Relaxed structures: Pnma PdGe(011) on P-6m2 WC(10-11)

1 cell of PdGe(011) on 4 of WC(10-11), with [100] along [1-210]; the film is strained by +5.0% and +0.8% in the plane and −2.8% along its normal. The learned potential PET-MAD placed the film on the substrate, for up to three pairs of terminations. DFT then relaxed up to 6 Å on each side of the interface, with the rest of the substrate held and the rest of the film rigid, and the same atoms of each slab alone.

The interface (28 C, 16 Ge, 16 Pd and 28 W atoms), relaxed in r2SCAN+rVV10:
88
Lattice="-5.8098 0 0 0 -7.5774 0 0 0 38.4" pbc="T T F"
C -2.908 -4.632 7.263
C -0.003 -4.632 7.263
C -4.36 -0.844 7.263
C -1.455 -0.844 7.263
W -4.355 -6.181 7.549
W -1.45 -6.181 7.549
W -5.808 -2.392 7.549
W -2.903 -2.392 7.549
C -2.905 -6.72 9.105
C -0.001 -6.72 9.105
C -4.358 -2.931 9.105
C -1.453 -2.931 9.105
W -2.906 -4.554 9.398
W -0.001 -4.554 9.398
W -4.358 -0.765 9.398
W -1.453 -0.765 9.398
C -4.359 -5.065 11.001
C -1.454 -5.065 11.001
C -2.906 -1.276 11.001
C -0.001 -1.276 11.001
W -2.905 -6.676 11.305
W 0 -6.676 11.305
W -4.357 -2.887 11.305
W -1.452 -2.887 11.305
C -4.357 -7.184 12.884
C -1.453 -7.184 12.884
C -2.905 -3.395 12.884
C 0 -3.395 12.884
W -4.357 -5.011 13.197
W -1.453 -5.011 13.197
W -2.905 -1.223 13.197
W 0 -1.223 13.197
C -2.91 -5.519 14.765
C -0.002 -5.517 14.775
C -4.362 -1.729 14.775
C -1.452 -1.728 14.768
W -4.362 -7.134 15.075
W -1.455 -7.133 15.073
W -2.91 -3.338 15.073
W -0.003 -3.342 15.071
C -1.453 -3.841 16.637
C -4.363 -3.833 16.663
C -2.916 -0.06 16.65
C -0.002 -0.055 16.675
W -2.922 -5.465 16.944
W -0.004 -5.472 16.966
W -4.369 -1.677 16.984
W -1.445 -1.677 16.963
C -4.359 -5.952 18.511
C -1.49 -5.966 18.466
C -2.888 -2.211 18.52
C -0.016 -2.137 18.515
W -2.891 -7.57 18.795
W -4.407 -3.804 18.814
W -1.453 -3.811 18.77
W -0.017 -0.012 18.848
Ge -2.953 -5.48 20.401
Ge -2.391 -1.914 20.553
Pd -4.218 -0.292 21.257
Pd -1.291 -7.258 21.445
Pd -1.097 -4.057 21.473
Pd -4.102 -3.462 21.685
Ge -5.214 -5.701 22.18
Ge -0.11 -1.809 22.237
Ge -3.04 -7.288 23.458
Ge -2.337 -3.471 23.579
Pd -1.211 -5.704 24.119
Pd -4.181 -1.88 24.186
Pd -4.13 -5.085 24.481
Pd -1.252 -1.266 24.508
Ge -5.263 -7.256 25.266
Ge -0.117 -3.484 25.27
Ge -2.319 -5.221 26.418
Ge -3.062 -1.432 26.417
Pd -1.254 -7.432 27.177
Pd -4.125 -3.644 27.176
Pd -4.109 -6.791 27.471
Pd -1.27 -3.004 27.477
Ge -0.119 -5.214 28.179
Ge -5.262 -1.426 28.18
Ge -2.325 -6.919 29.495
Ge -3.049 -3.13 29.497
Pd -4.208 -5.358 30.062
Pd -1.165 -1.57 30.067
Pd -1.195 -4.625 30.303
Pd -4.178 -0.839 30.299
Ge -0.187 -6.877 31.092
Ge -5.183 -3.09 31.093

The strained slab of Pnma PdGe(011) alone (16 Ge and 16 Pd atoms), relaxed in r2SCAN+rVV10:
32
Lattice="-5.8098 0 0 0 -7.5774 0 0 0 24" pbc="T T F"
Ge -3.141 -5.741 6.724
Ge -2.339 -1.953 6.724
Pd -1.331 -4.216 7.59
Pd -4.15 -0.428 7.589
Pd -1.359 -7.244 7.769
Pd -4.121 -3.456 7.768
Ge -5.274 -5.708 8.302
Ge -0.206 -1.92 8.302
Ge -3.048 -7.32 9.692
Ge -2.433 -3.532 9.692
Pd -1.25 -5.711 10.313
Pd -4.231 -1.923 10.312
Pd -4.184 -5.162 10.63
Pd -1.298 -1.373 10.629
Ge -5.33 -7.333 11.415
Ge -0.151 -3.543 11.417
Ge -2.37 -5.321 12.576
Ge -3.112 -1.532 12.575
Pd -1.305 -7.532 13.336
Pd -4.176 -3.744 13.334
Pd -4.16 -6.891 13.63
Pd -1.321 -3.104 13.635
Ge -0.17 -5.314 14.338
Ge -5.313 -1.526 14.338
Ge -2.376 -7.019 15.653
Ge -3.1 -3.23 15.655
Pd -4.258 -5.458 16.22
Pd -1.216 -1.669 16.225
Pd -1.246 -4.725 16.462
Pd -4.228 -0.939 16.457
Ge -0.238 -6.977 17.251
Ge -5.234 -3.19 17.251
